Relaxed structures from a DFT study of these cases:
- an O vacancy with added N near the interface of amorphous Al2O3 on amorphous InGa3Zn2O8
- an O vacancy near the interface of amorphous Al2O3 on amorphous InGa3Zn2O8

They can include metastable forms and reference structures, such as a clean host or a free molecule. Learned potentials proposed many of the starting structures, and made any amorphous part.

A periodic cell (Al52Ga30In10NO157Zn20, charge +2, net moment 1 μB), relaxed in r2SCAN:
270
Lattice="11 0 0 0 11 0 0 0 25.3497" pbc="T T T"
Ga 8.349 3.874 0.215
O 7.858 9.374 0.234
O 0.29 9.913 0.289
In 2.511 3.897 0.424
Zn 7.54 0.326 0.684
Zn 3.604 0.672 0.676
O 5.599 7.186 0.725
Ga 9.59 9.098 0.916
Ga 5.533 5.224 0.951
Ga 3.442 7.335 1.007
O 8.953 5.438 1.127
O 5.788 3.188 1.202
O 3.679 5.46 1.171
In 10.983 6.185 1.23
O 1.518 7.723 1.205
O 8.965 2.798 1.61
O 3.001 2.292 1.672
Zn 10.909 2.877 1.683
O 3.312 10.088 1.715
O 0.383 1.002 1.761
Zn 1.462 9.698 1.891
O 8.989 10.556 2.128
O 6.253 0.34 2.157
O 0.777 4.461 2.324
O 9.86 7.789 2.31
Ga 6.008 2.078 2.606
Zn 8.301 6.413 2.698
O 6.007 5.485 2.792
O 3.94 7.812 2.793
Ga 10.307 0.375 3.127
O 7.253 7.98 3.1
Zn 8.635 3.688 3.234
Ga 5.625 7.254 3.333
Ga 2.803 1.999 3.444
Ga 3.874 9.851 3.435
In 7.282 9.998 3.414
O 0.382 9.825 3.582
O 7.25 2.431 3.94
O 4.631 2.524 3.869
Zn 4.748 4.556 3.87
O 0.959 6.716 3.88
Ga 10.718 8.065 3.926
O 2.884 0.333 4.114
Ga 1.26 4.816 4.066
O 8.729 5.254 4.248
O 10.018 1.812 4.289
Zn 2.8 7.134 4.325
O 5.434 9.788 4.403
O 1.741 2.93 4.588
O 3.104 5.2 4.683
O 8.586 10.672 4.926
O 2.975 8.902 5.053
Zn 1.617 10.329 5.083
Ga 8.314 1.522 5.176
O 5.202 7.205 5.177
Ga 5.48 2.444 5.558
O 5.894 4.255 5.595
O 10.066 8.009 5.613
Zn 10.742 2.892 5.814
O 0.519 4.699 5.816
Ga 4.661 8.854 5.956
In 7.808 5.024 6.115
O 6.698 1.229 6.236
O 8.772 2.921 6.43
Zn 4.815 5.825 6.406
In 2.446 3.869 6.51
Zn 10.744 6.324 6.557
In 9.053 9.529 6.621
O 0.607 10.351 6.669
O 4.043 2.425 6.75
O 4.553 10.439 7.009
O 7.049 9.117 7.204
O 9.139 5.812 7.441
Ga 6.329 10.797 7.426
O 0.957 2.494 7.484
O 1.308 7.054 7.479
Zn 1.591 0.653 7.645
O 6.324 5.895 7.677
Ga 0.871 8.779 7.686
O 3.629 5.078 7.758
O 4.242 8.017 7.762
O 8.742 0.239 8.034
In 7.947 2.232 8.287
O 10.106 8.876 8.359
Ga 4.414 1.89 8.465
Zn 2.902 6.742 8.612
Ga 3.864 9.744 8.666
O 6.091 1.146 8.757
In 6.177 7.756 8.756
O 3.109 0.707 8.887
O 2.043 9.44 8.903
Ga 5.418 4.767 8.974
Ga 0.299 2.682 9.241
Zn 8.708 5.137 9.166
O 7.093 3.907 9.273
O 9.566 3.198 9.422
O 5.484 9.638 9.639
O 0.173 0.832 9.722
O 4.403 3.266 9.687
Ga 9.546 7.816 9.726
Ga 9.532 10.886 9.697
O 7.833 7.204 9.905
O 1.474 3.89 10.01
O 4.917 6.261 9.96
O 10.181 6.19 10.237
Zn 1.836 10.978 10.286
Zn 6.261 0.173 10.585
O 8.179 0.851 10.628
O 2.345 6.96 10.662
O 9.82 9.371 10.832
Ga 3.02 3.267 10.888
In 0.884 5.559 11.123
O 2.979 9.827 11.294
In 8.754 2.702 11.388
O 2.357 1.684 11.572
Ga 4.312 6.413 11.694
Zn 7.717 6.357 11.697
O 5.226 1.054 12.002
O 3.389 4.694 12.043
Ga 2.228 8.351 11.957
O 10.688 2.83 12.131
O 8.266 4.573 12.171
O 5.985 6.966 12.364
Zn 3.583 0.216 12.489
Ga 9.853 8.878 12.604
Ga 0.897 1.383 12.801
O 0.57 8.078 12.879
O 3.474 7.489 13.027
O 8.437 7.812 12.974
O 0.387 5.411 13.182
Ga 6.046 1.907 13.351
O 7.891 2.179 13.463
Ga 6.654 8.283 13.5
O 1.891 10.926 13.476
N 10.201 0.509 13.595
O 5.903 3.739 13.593
Al 10.927 3.789 13.626
O 6.548 10.078 13.741
Al 7.726 4.092 13.785
Zn 4.044 4.23 13.763
O 9.876 10.237 13.871
O 1.177 2.659 14.106
Al 0.585 6.845 14.213
O 9.465 3.653 14.656
O 7.527 5.59 14.757
Ga 9.24 1.574 14.9
Al 3.679 7.487 14.856
O 5.51 1.416 15.094
O 4.209 5.729 15.061
O 5.824 7.634 15.098
O 3.333 9.281 15.115
O 2.019 6.7 15.162
Al 1.991 10.469 15.152
Al 6.48 10.896 15.271
O 10.309 7.22 15.36
O 3.268 3.443 15.485
Al 5.9 5.818 15.614
Al 8.672 6.533 15.798
O 8.079 0.446 15.891
Al 1.481 2.509 15.88
Al 2.505 5.112 15.9
O 2.317 0.948 16.039
O 0.81 4.294 16.021
O 0.625 9.677 16.049
O 8.344 8.338 16.089
Al 4.798 2.741 16.168
O 10.627 1.953 16.254
Al 10.071 8.813 16.281
Al 10.025 3.689 16.521
O 5.879 4.154 16.466
O 5.768 9.842 16.472
Al 6.655 8.288 16.722
Al 4.111 9.369 16.726
O 9.063 5.184 16.897
O 8.182 2.844 16.986
O 4.064 7.643 16.974
O 6.872 6.432 17.094
Al 7.414 4.386 17.363
Al 8.02 1.198 17.545
O 2.67 5.315 17.629
O 2.97 10.213 17.644
O 4.401 1.97 17.657
O 1.678 2.59 17.809
Al 1.256 9.649 17.803
Al 2.777 1.052 17.932
O 10.265 9.088 18.135
Al 2.947 6.981 18.174
O 1.478 7.967 18.218
O 6.59 0.588 18.338
O 10.415 3.522 18.32
Al 1.299 4.346 18.396
O 9.428 0.793 18.512
Al 10.995 1.805 18.461
O 6.929 8.558 18.453
O 0.977 0.221 18.568
O 0.223 5.751 18.615
Al 7.349 6.854 18.934
Al 9.567 5.077 19.036
Al 10.869 7.427 19.027
O 7.617 4.808 19.068
O 9.096 6.889 19.088
Al 5.219 1.56 19.222
Al 6.451 10.056 19.437
Al 9.534 10.253 19.387
O 4.793 9.349 19.639
O 3.493 0.938 19.664
O 3.536 6.813 19.801
O 6.068 2.915 20.119
O 1.978 4.265 20.102
O 6.035 6.443 20.052
O 0.56 1.908 20.216
O 8.047 10.077 20.249
Al 1.065 0.175 20.478
Al 6.218 4.706 20.532
O 5.799 0.464 20.633
Al 4.988 7.835 20.643
O 2.176 9.752 20.574
O 9.871 4.738 20.739
O 0.288 7.494 20.729
Al 3.858 10.466 20.685
O 10.539 10.314 20.785
Al 3.032 5.507 20.86
Al 1.389 3.02 21.247
O 4.468 4.605 21.387
Al 6.66 1.815 21.489
Al 0.158 5.817 21.62
Al 1.825 8.17 21.567
O 6.349 8.592 21.575
O 3.684 8.239 21.89
Al 7.701 9.572 21.921
O 8.336 2.351 21.963
O 7.266 4.897 22.028
O 1.914 6.27 21.98
O 2.78 2.449 22.244
Al 8.933 4.2 22.163
O 1.094 0.429 22.271
O 0.531 3.993 22.41
O 3.999 10.935 22.484
Al 10.72 10.191 22.611
Al 4.213 3.397 22.665
O 9.193 9.059 22.736
O 5.706 2.466 22.841
O 9.891 6.024 22.846
O 7.196 0.112 22.856
Al 2.571 0.833 23.047
O 0.92 8.857 23.055
Al 6.646 5.779 23.447
O 5.073 6.401 23.408
Al 8.543 1.387 23.468
Al 4.286 7.922 23.492
Al 5.461 10.815 23.526
Al 9.324 7.478 23.576
O 10.034 0.488 23.886
O 9.321 3.723 23.934
O 7.647 7.122 24.049
Al 0.084 3.982 24.078
O 5.466 9.15 24.137
O 4.102 3.499 24.425
O 2.963 8.024 24.65
O 2.161 0.566 24.702
Al 5.753 2.607 24.764
O 6.686 4.581 24.82
Al 1.141 8.403 24.795
O 5.176 0.874 24.902
O 7.579 1.933 24.866
O 0.975 5.178 24.999
O 10.348 7.723 25.005
O 0.562 2.612 25.092
Al 6.645 8.203 25.076
Al 0.456 0.767 25.237

A periodic cell (Al52Ga30In10NO157Zn20, charge +3), relaxed in r2SCAN:
270
Lattice="11 0 0 0 11 0 0 0 25.3497" pbc="T T T"
Ga 8.345 3.862 0.208
O 7.853 9.373 0.231
O 0.292 9.916 0.287
In 2.509 3.897 0.422
Zn 7.5 0.312 0.665
Zn 3.606 0.679 0.68
O 5.594 7.182 0.702
Ga 5.533 5.219 0.946
Ga 9.59 9.104 0.907
Ga 3.455 7.334 1
O 8.956 5.432 1.112
O 5.793 3.188 1.202
O 3.68 5.458 1.172
In 10.987 6.186 1.223
O 1.528 7.722 1.202
O 8.967 2.799 1.612
O 3.01 2.297 1.679
Zn 10.909 2.884 1.678
O 3.323 10.091 1.718
O 0.395 1.011 1.754
Zn 1.475 9.692 1.877
O 8.991 10.553 2.129
O 6.25 0.341 2.17
O 0.78 4.463 2.325
O 9.864 7.789 2.3
Ga 6.012 2.082 2.608
Zn 8.303 6.426 2.668
O 6.017 5.484 2.786
O 3.956 7.812 2.791
Ga 10.318 0.378 3.105
O 7.255 7.986 3.083
Zn 8.622 3.72 3.21
Ga 5.636 7.249 3.335
Ga 2.809 2.001 3.448
Ga 3.899 9.859 3.431
In 7.295 9.998 3.412
O 0.388 9.825 3.566
O 7.255 2.448 3.94
O 4.638 2.533 3.877
Zn 4.755 4.565 3.869
O 0.959 6.718 3.884
Ga 10.719 8.067 3.912
O 2.912 0.338 4.127
Ga 1.263 4.819 4.063
O 8.739 5.278 4.232
O 10.039 1.795 4.288
Zn 2.802 7.134 4.304
O 5.451 9.791 4.415
O 1.749 2.929 4.601
O 3.11 5.205 4.682
O 8.568 10.683 4.948
O 2.991 8.892 5.048
Zn 1.623 10.306 5.043
Ga 8.332 1.54 5.155
O 5.243 7.199 5.185
Ga 5.483 2.458 5.563
O 5.904 4.264 5.607
O 10.098 8.043 5.612
Zn 10.781 2.882 5.79
O 0.528 4.704 5.82
Ga 4.672 8.843 5.945
In 7.833 5.041 6.095
O 6.722 1.268 6.261
O 8.799 2.947 6.406
Zn 4.843 5.833 6.427
In 2.465 3.901 6.506
Zn 10.768 6.346 6.539
In 9.076 9.55 6.629
O 0.713 10.384 6.689
O 4.041 2.405 6.765
O 4.564 10.436 7.008
O 7.084 9.14 7.243
O 9.15 5.86 7.432
Ga 6.338 10.809 7.4
Zn 1.791 0.713 7.5
O 0.999 2.486 7.481
O 1.337 7.062 7.469
O 6.36 5.872 7.706
O 4.284 8.006 7.748
Ga 0.926 8.797 7.673
O 3.649 5.08 7.769
O 8.808 0.267 8.058
In 7.967 2.238 8.237
O 10.158 8.88 8.332
Ga 4.452 1.885 8.482
Zn 2.921 6.748 8.606
Ga 3.904 9.726 8.663
O 6.124 1.127 8.769
In 6.199 7.758 8.762
O 3.141 0.696 8.902
O 2.105 9.372 8.936
Ga 5.467 4.769 9.002
Zn 8.759 5.117 9.132
Ga 0.337 2.644 9.23
O 7.148 3.887 9.334
O 9.605 3.184 9.385
O 4.458 3.269 9.692
Ga 9.566 7.801 9.657
O 5.474 9.61 9.686
Ga 9.544 10.914 9.734
O 0.177 0.854 9.868
O 7.851 7.232 9.914
O 1.493 3.871 10.02
O 4.926 6.264 9.968
O 10.187 6.186 10.232
Zn 1.818 10.91 10.225
Zn 6.271 0.148 10.601
O 8.189 0.826 10.701
O 2.337 6.964 10.685
O 9.848 9.351 10.804
Ga 3.069 3.303 10.878
In 0.891 5.544 11.109
In 8.707 2.747 11.316
O 2.913 9.848 11.367
O 2.436 1.731 11.593
Ga 4.322 6.425 11.702
Zn 7.72 6.36 11.681
O 5.233 1.018 12.028
O 3.411 4.713 12.049
Ga 2.217 8.334 11.987
O 10.645 2.828 12.13
O 8.277 4.581 12.182
O 5.997 6.966 12.368
Zn 3.545 0.241 12.492
Ga 9.853 8.799 12.537
Ga 0.934 1.499 12.706
O 0.552 8.115 12.949
O 3.483 7.495 13.038
O 8.441 7.8 12.999
O 0.356 5.433 13.168
Ga 6.063 1.877 13.363
O 7.915 2.159 13.495
Ga 6.645 8.273 13.519
O 1.7 10.969 13.467
N 10.095 0.502 13.617
O 5.917 3.713 13.574
Al 10.886 3.815 13.617
Al 7.72 4.101 13.789
Zn 4.064 4.224 13.765
O 6.593 10.07 13.758
O 9.686 10.348 13.76
O 1.145 2.692 14.09
Al 0.553 6.834 14.249
O 9.448 3.693 14.667
O 7.497 5.593 14.758
Al 3.665 7.493 14.87
Ga 9.155 1.657 15.019
O 5.512 1.405 15.104
O 4.198 5.722 15.063
O 5.802 7.636 15.106
O 3.283 9.31 15.083
Al 1.924 10.481 15.139
O 2.008 6.698 15.159
Al 6.473 10.881 15.291
O 10.284 7.184 15.411
O 3.26 3.433 15.478
Al 5.883 5.817 15.631
Al 8.625 6.521 15.828
O 8.073 0.398 15.927
Al 1.48 2.52 15.864
Al 2.508 5.112 15.894
O 2.292 0.951 16.016
O 0.807 4.309 16.005
O 0.546 9.685 16.032
O 8.321 8.337 16.104
O 10.624 1.975 16.234
Al 4.786 2.726 16.177
Al 10.045 8.757 16.358
Al 10.068 3.731 16.52
O 5.866 4.144 16.47
O 5.735 9.835 16.474
Al 6.631 8.293 16.746
Al 4.072 9.388 16.706
O 8.154 2.789 16.937
O 9.033 5.16 16.904
O 4.013 7.656 16.934
O 6.861 6.436 17.095
Al 7.407 4.334 17.367
Al 7.984 1.163 17.582
O 2.665 5.314 17.623
O 2.922 10.215 17.623
O 4.381 1.95 17.66
O 1.662 2.595 17.799
Al 1.22 9.652 17.807
Al 2.752 1.049 17.935
Al 2.923 6.985 18.162
O 1.448 7.963 18.201
O 10.252 9.083 18.17
O 10.395 3.517 18.315
O 6.561 0.555 18.366
Al 1.312 4.345 18.414
O 9.421 0.802 18.515
Al 10.982 1.812 18.477
O 6.916 8.544 18.475
O 0.953 0.227 18.566
O 0.216 5.737 18.618
Al 7.336 6.838 18.942
Al 9.556 5.062 19.046
Al 10.858 7.41 19.047
O 7.606 4.777 19.065
O 9.085 6.87 19.079
Al 5.195 1.53 19.233
Al 9.535 10.273 19.406
Al 6.428 10.007 19.51
O 4.739 9.338 19.598
O 3.458 0.925 19.667
O 3.523 6.803 19.783
O 6.057 2.884 20.123
O 1.985 4.258 20.107
O 6.021 6.421 20.053
O 0.558 1.913 20.219
O 8.053 10.125 20.259
Al 1.068 0.179 20.485
Al 6.203 4.68 20.536
Al 4.963 7.827 20.607
O 2.156 9.741 20.571
O 5.753 0.436 20.652
O 9.867 4.731 20.746
O 0.276 7.481 20.741
Al 3.841 10.449 20.689
O 10.542 10.32 20.796
Al 3.035 5.505 20.863
Al 1.396 3.015 21.256
O 4.464 4.591 21.385
Al 6.652 1.781 21.498
O 6.351 8.657 21.451
Al 0.161 5.803 21.637
Al 1.815 8.168 21.57
O 8.331 2.343 21.949
O 3.685 8.241 21.873
Al 7.709 9.59 21.92
O 7.261 4.884 22.023
O 1.919 6.272 21.98
O 2.783 2.443 22.248
Al 8.92 4.177 22.155
O 1.093 0.436 22.276
O 0.543 3.998 22.41
O 3.982 10.922 22.493
Al 10.719 10.196 22.619
Al 4.214 3.389 22.669
O 9.19 9.057 22.737
O 7.191 0.125 22.848
O 5.702 2.45 22.846
O 9.898 6.008 22.866
Al 2.568 0.832 23.055
O 0.918 8.858 23.056
Al 6.645 5.772 23.439
O 5.078 6.407 23.37
Al 8.559 1.416 23.473
Al 4.281 7.92 23.478
Al 5.454 10.819 23.518
Al 9.328 7.473 23.573
O 10.035 0.492 23.889
O 9.319 3.684 23.921
O 7.645 7.123 24.027
Al 0.08 3.987 24.074
O 5.486 9.141 24.091
O 4.104 3.494 24.428
O 2.969 8.029 24.644
O 2.164 0.57 24.71
Al 5.752 2.601 24.765
O 6.686 4.581 24.814
Al 1.144 8.404 24.794
O 5.188 0.86 24.912
O 7.576 1.936 24.869
O 0.975 5.181 24.996
O 10.348 7.726 25.003
O 0.567 2.619 25.09
Al 6.646 8.199 25.06
Al 0.458 0.772 25.236

A periodic cell (Al52Ga30In10NO157Zn20, net moment 1 μB), relaxed in r2SCAN:
270
Lattice="11 0 0 0 11 0 0 0 25.3497" pbc="T T T"
Ga 8.359 3.888 0.222
O 7.86 9.373 0.221
O 0.276 9.899 0.278
In 2.509 3.897 0.434
Zn 7.555 0.325 0.711
Zn 3.597 0.666 0.678
O 5.609 7.19 0.744
Ga 9.581 9.086 0.917
Ga 5.535 5.232 0.965
Ga 3.427 7.338 1.013
O 8.945 5.448 1.144
O 5.78 3.186 1.209
O 3.677 5.465 1.16
In 10.976 6.182 1.237
O 1.504 7.721 1.194
O 8.977 2.802 1.602
O 2.985 2.281 1.672
Zn 10.923 2.858 1.689
O 3.292 10.083 1.718
O 0.356 0.977 1.759
Zn 1.437 9.703 1.895
O 8.976 10.547 2.131
O 6.264 0.344 2.18
O 0.783 4.454 2.313
O 9.854 7.787 2.308
Ga 6.023 2.087 2.619
Zn 8.289 6.399 2.74
O 5.995 5.501 2.807
O 3.915 7.806 2.795
O 7.248 7.984 3.116
Ga 10.281 0.368 3.154
Zn 8.688 3.658 3.261
Ga 5.609 7.278 3.345
Ga 3.842 9.843 3.445
Ga 2.812 2.005 3.453
In 7.28 10.001 3.464
O 0.373 9.822 3.588
O 7.268 2.446 3.94
O 4.636 2.534 3.867
Zn 4.757 4.57 3.906
O 0.947 6.713 3.854
Ga 10.701 8.062 3.938
O 2.858 0.333 4.113
Ga 1.254 4.81 4.066
O 10.002 1.852 4.272
O 8.723 5.232 4.269
Zn 2.78 7.134 4.358
O 5.412 9.754 4.39
O 1.74 2.94 4.572
O 3.094 5.203 4.679
O 8.653 10.675 4.919
O 2.948 8.915 5.051
Zn 1.594 10.349 5.119
Ga 8.303 1.514 5.202
O 5.149 7.213 5.18
Ga 5.484 2.443 5.563
O 5.896 4.259 5.617
O 10.009 7.986 5.6
Zn 10.717 2.898 5.845
O 0.508 4.699 5.81
Ga 4.624 8.858 5.983
O 6.653 1.145 6.125
In 7.81 4.994 6.159
Zn 4.803 5.849 6.434
O 8.754 2.869 6.477
In 2.437 3.879 6.52
Zn 10.742 6.338 6.581
O 4.04 2.449 6.73
In 9.11 9.556 6.678
O 0.53 10.309 6.666
O 4.535 10.454 6.995
O 7.07 9.156 7.184
O 0.966 2.472 7.442
O 9.177 5.726 7.448
O 1.377 7.055 7.391
Ga 6.311 10.811 7.419
O 6.317 5.977 7.674
Ga 0.864 8.737 7.715
Zn 1.492 0.581 7.761
O 3.622 5.098 7.761
O 4.218 8.052 7.807
O 8.822 0.249 8.082
Ga 4.427 1.937 8.446
In 8.032 2.255 8.435
O 10.12 8.744 8.373
O 6.124 1.21 8.695
Zn 2.867 6.715 8.707
Ga 3.853 9.799 8.679
In 6.184 7.826 8.769
O 3.145 0.746 8.891
O 2.008 9.56 8.851
Ga 5.449 4.832 8.986
Ga 0.364 2.755 9.203
O 7.122 3.992 9.198
Zn 8.688 5.239 9.227
O 9.648 3.278 9.478
O 5.524 9.745 9.586
O 0.249 0.9 9.68
O 4.474 3.307 9.665
Ga 9.58 10.985 9.78
O 1.585 3.956 9.893
O 7.817 7.294 9.92
Ga 9.543 7.926 9.902
O 4.877 6.318 9.983
Zn 1.9 0.058 10.355
O 10.06 6.23 10.367
Zn 6.293 0.285 10.552
O 8.216 1.067 10.563
O 2.067 6.95 10.591
Ga 3.085 3.347 10.861
O 9.82 9.502 10.884
In 0.728 5.405 11.188
O 3.019 9.811 11.263
O 2.442 1.744 11.515
In 8.991 2.785 11.542
Ga 4.499 6.396 11.787
Zn 7.926 6.475 11.777
Ga 2.195 8.314 11.868
O 5.319 1.068 12.033
O 3.561 4.696 12.049
O 10.898 3.341 12.12
O 8.211 4.613 12.174
O 6.127 6.991 12.422
Zn 3.687 0.18 12.497
Ga 1.01 1.487 12.745
Ga 9.921 9.431 12.842
N 10.34 0.534 12.896
O 3.514 7.502 12.942
O 8.553 8.064 12.915
O 0.629 8.368 12.964
O 0.586 5.602 13.257
Ga 6.224 1.863 13.389
O 2.021 0.032 13.492
O 8.078 2.147 13.506
Ga 6.798 8.33 13.556
O 6.021 3.683 13.663
Zn 4.151 4.148 13.767
Al 7.833 4.132 13.836
O 6.55 10.119 13.786
Al 0.123 4.01 13.871
O 1.326 2.711 14.036
Al 0.686 7.067 14.211
O 9.511 4.019 14.636
Ga 9.465 0.875 14.671
O 9.7 9.959 14.651
O 7.518 5.638 14.808
Al 3.76 7.52 14.781
O 4.237 5.734 14.995
O 5.512 1.402 15.1
O 5.823 7.653 15.103
O 3.447 9.31 15.092
Al 2.071 10.463 15.132
O 2.106 6.81 15.184
Al 6.455 10.887 15.335
O 10.389 7.229 15.362
O 3.315 3.45 15.484
Al 5.898 5.834 15.636
Al 8.821 6.477 15.745
Al 1.517 2.505 15.809
O 0.849 4.295 15.816
Al 2.538 5.153 15.823
O 8.028 0.462 15.913
O 10.561 1.904 15.944
O 2.344 0.948 16.047
Al 10.051 8.921 16.058
O 0.797 9.603 16.057
Al 4.82 2.73 16.159
O 8.338 8.171 16.159
Al 9.833 3.566 16.41
O 5.854 4.152 16.473
O 5.798 9.816 16.544
Al 4.136 9.347 16.741
Al 6.665 8.227 16.755
O 8.144 2.899 17.01
O 9.04 5.191 16.969
O 4.101 7.636 17.012
O 6.719 6.38 17.213
Al 7.355 4.452 17.389
Al 8.035 1.235 17.505
O 2.637 5.31 17.575
O 4.404 1.974 17.66
O 3.012 10.21 17.668
O 1.647 2.585 17.754
Al 1.276 9.628 17.78
Al 2.787 1.041 17.906
O 10.284 9.114 18.091
O 10.427 3.486 18.202
Al 2.95 6.965 18.153
O 1.502 7.963 18.265
O 6.616 0.63 18.353
Al 1.285 4.343 18.35
O 9.455 0.816 18.477
Al 0.024 1.806 18.502
O 6.945 8.556 18.488
O 1.006 0.22 18.566
O 0.218 5.744 18.599
Al 9.556 5.075 18.96
Al 7.343 6.853 18.957
Al 10.853 7.445 18.974
O 7.596 4.801 19.112
O 9.091 6.884 19.109
Al 5.224 1.578 19.217
Al 9.547 10.249 19.338
Al 6.467 10.076 19.401
O 3.489 0.962 19.669
O 4.816 9.361 19.664
O 3.558 6.79 19.779
O 6.054 2.924 20.14
O 1.984 4.248 20.069
O 6.056 6.459 20.119
O 0.57 1.907 20.226
O 8.057 10.102 20.238
Al 1.085 0.163 20.465
Al 6.237 4.714 20.539
O 5.793 0.474 20.638
O 2.205 9.756 20.593
O 9.879 4.706 20.681
O 0.279 7.509 20.694
Al 4.997 7.843 20.651
Al 3.882 10.497 20.677
Al 3.033 5.498 20.833
O 10.544 10.321 20.759
Al 1.396 3.031 21.242
O 4.461 4.608 21.403
Al 6.655 1.826 21.491
Al 0.133 5.833 21.546
Al 1.823 8.16 21.54
O 6.339 8.604 21.628
O 1.889 6.25 21.937
O 3.679 8.192 21.895
Al 7.703 9.583 21.901
O 8.338 2.348 21.972
O 7.275 4.883 22.044
Al 8.959 4.213 22.146
O 1.094 0.421 22.265
O 2.775 2.45 22.254
O 0.503 3.977 22.397
O 4.002 10.932 22.491
Al 10.72 10.185 22.585
Al 4.212 3.398 22.673
O 9.194 9.061 22.719
O 9.865 6.033 22.777
O 7.194 0.107 22.862
O 5.706 2.467 22.854
Al 2.567 0.826 23.046
O 0.915 8.845 23.04
Al 8.531 1.37 23.467
Al 6.654 5.768 23.456
O 5.08 6.39 23.453
Al 4.287 7.909 23.497
Al 5.463 10.803 23.533
Al 9.322 7.476 23.55
O 10.031 0.482 23.876
O 9.324 3.755 23.94
Al 0.089 3.966 24.073
O 7.654 7.115 24.052
O 5.451 9.145 24.16
O 4.097 3.49 24.433
O 2.956 8.015 24.647
O 2.152 0.551 24.7
Al 5.754 2.601 24.775
O 6.69 4.579 24.835
Al 1.131 8.393 24.784
O 5.173 0.868 24.907
O 7.581 1.923 24.871
O 0.969 5.169 24.995
O 10.343 7.705 24.985
O 0.561 2.597 25.088
Al 6.646 8.196 25.077
Al 0.444 0.752 25.233
